Relaxed crystal structures

Ti5CS4 (R-3m), relaxed in r2SCAN:
{"group": "R-3m", "cell": {"a": 3.242, "c": 45.727}, "sites": [["Ti", "3b", 0, 0, 0.5], ["Ti", "6c", 0, 0, 0.4294], ["Ti", "6c", 0, 0, 0.3573], ["C", "3a", 0, 0, 0], ["S", "6c", 0, 0, 0.2717], ["S", "6c", 0, 0, 0.2019]]}

Nb5PS4 (P-6m2), relaxed in r2SCAN:
{"group": "P-6m2", "cell": {"a": 3.315, "c": 16.516}, "sites": [["Nb", "2g", 0, 0, 0.0997], ["Nb", "2g", 0, 0, 0.3006], ["Nb", "1b", 0, 0, 0.5], ["P", "1c", "1/3", "2/3", 0], ["S", "2h", "1/3", "2/3", 0.1997], ["S", "2h", "1/3", "2/3", 0.3999]]}

Sc5PS4 (I4/m), relaxed in r2SCAN:
{"group": "I4/m", "cell": {"a": 8.279, "c": 5.23}, "sites": [["Sc", "2a", 0, 0, 0], ["Sc", "8h", 0.2066, 0.402, 0], ["P", "2b", 0, 0, 0.5], ["S", "8h", 0.0984, 0.6985, 0]]}

Ti5PS4 (P-6m2), relaxed in PBEsol:
{"group": "P-6m2", "cell": {"a": 3.233, "c": 15.998}, "sites": [["Ti", "2g", 0, 0, 0.1003], ["Ti", "2g", 0, 0, 0.301], ["Ti", "1b", 0, 0, 0.5], ["P", "1c", "1/3", "2/3", 0], ["S", "2h", "1/3", "2/3", 0.202], ["S", "2h", "1/3", "2/3", 0.4006]]}

Y5SiS4 (I4/m), relaxed in r2SCAN:
{"group": "I4/m", "cell": {"a": 8.867, "c": 5.597}, "sites": [["Y", "2a", 0, 0, 0], ["Y", "8h", 0.2033, 0.401, 0], ["Si", "2b", 0, 0, 0.5], ["S", "8h", 0.0993, 0.6977, 0]]}

CuNi5S4 (C2), relaxed in PBEsol:
{"group": "C2", "cell": {"a": 9.901, "b": 5.664, "c": 5.785, "beta": 126.02}, "sites": [["Cu", "2a", 0, 0.245, 0], ["Ni", "2b", 0, 0.7551, 0.5], ["Ni", "4c", 0.6261, 0.1365, 0.2507], ["Ni", "4c", 0.1259, 0.1436, 0.7543], ["S", "4c", 0.8724, 0.0039, 0.6077], ["S", "4c", 0.373, 0.0184, 0.1226]]}

Ni5CoS4 (C2), relaxed in PBEsol:
{"group": "C2", "cell": {"a": 9.894, "b": 5.625, "c": 5.653, "beta": 126.03}, "sites": [["Co", "2a", 0, 0.245, 0], ["Ni", "2b", 0, 0.7394, 0.5], ["Ni", "4c", 0.6288, 0.1267, 0.2583], ["Ni", "4c", 0.1291, 0.1214, 0.7555], ["S", "4c", 0.8783, 0.0014, 0.6328], ["S", "4c", 0.3784, -0.0086, 0.1228]]}

Ni5PdS4 (C2), relaxed in r2SCAN:
{"group": "C2", "cell": {"a": 10.041, "b": 5.768, "c": 5.962, "beta": 126.79}, "sites": [["Pd", "2a", 0, 0.245, 0], ["Ni", "2b", 0, 0.756, 0.5], ["Ni", "4c", 0.6245, 0.1376, 0.2542], ["Ni", "4c", 0.1282, 0.1419, 0.7498], ["S", "4c", 0.8723, -0.0016, 0.6], ["S", "4c", 0.3739, 0.0219, 0.1275]]}

Ni3S2 (R32), no spin, relaxed in r2SCAN:
{"group": "R32", "cell": {"a": 5.679, "c": 7.05}, "sites": [["Ni", "9e", 0.2547, 0, 0.5], ["S", "6c", 0, 0, 0.2541]]}
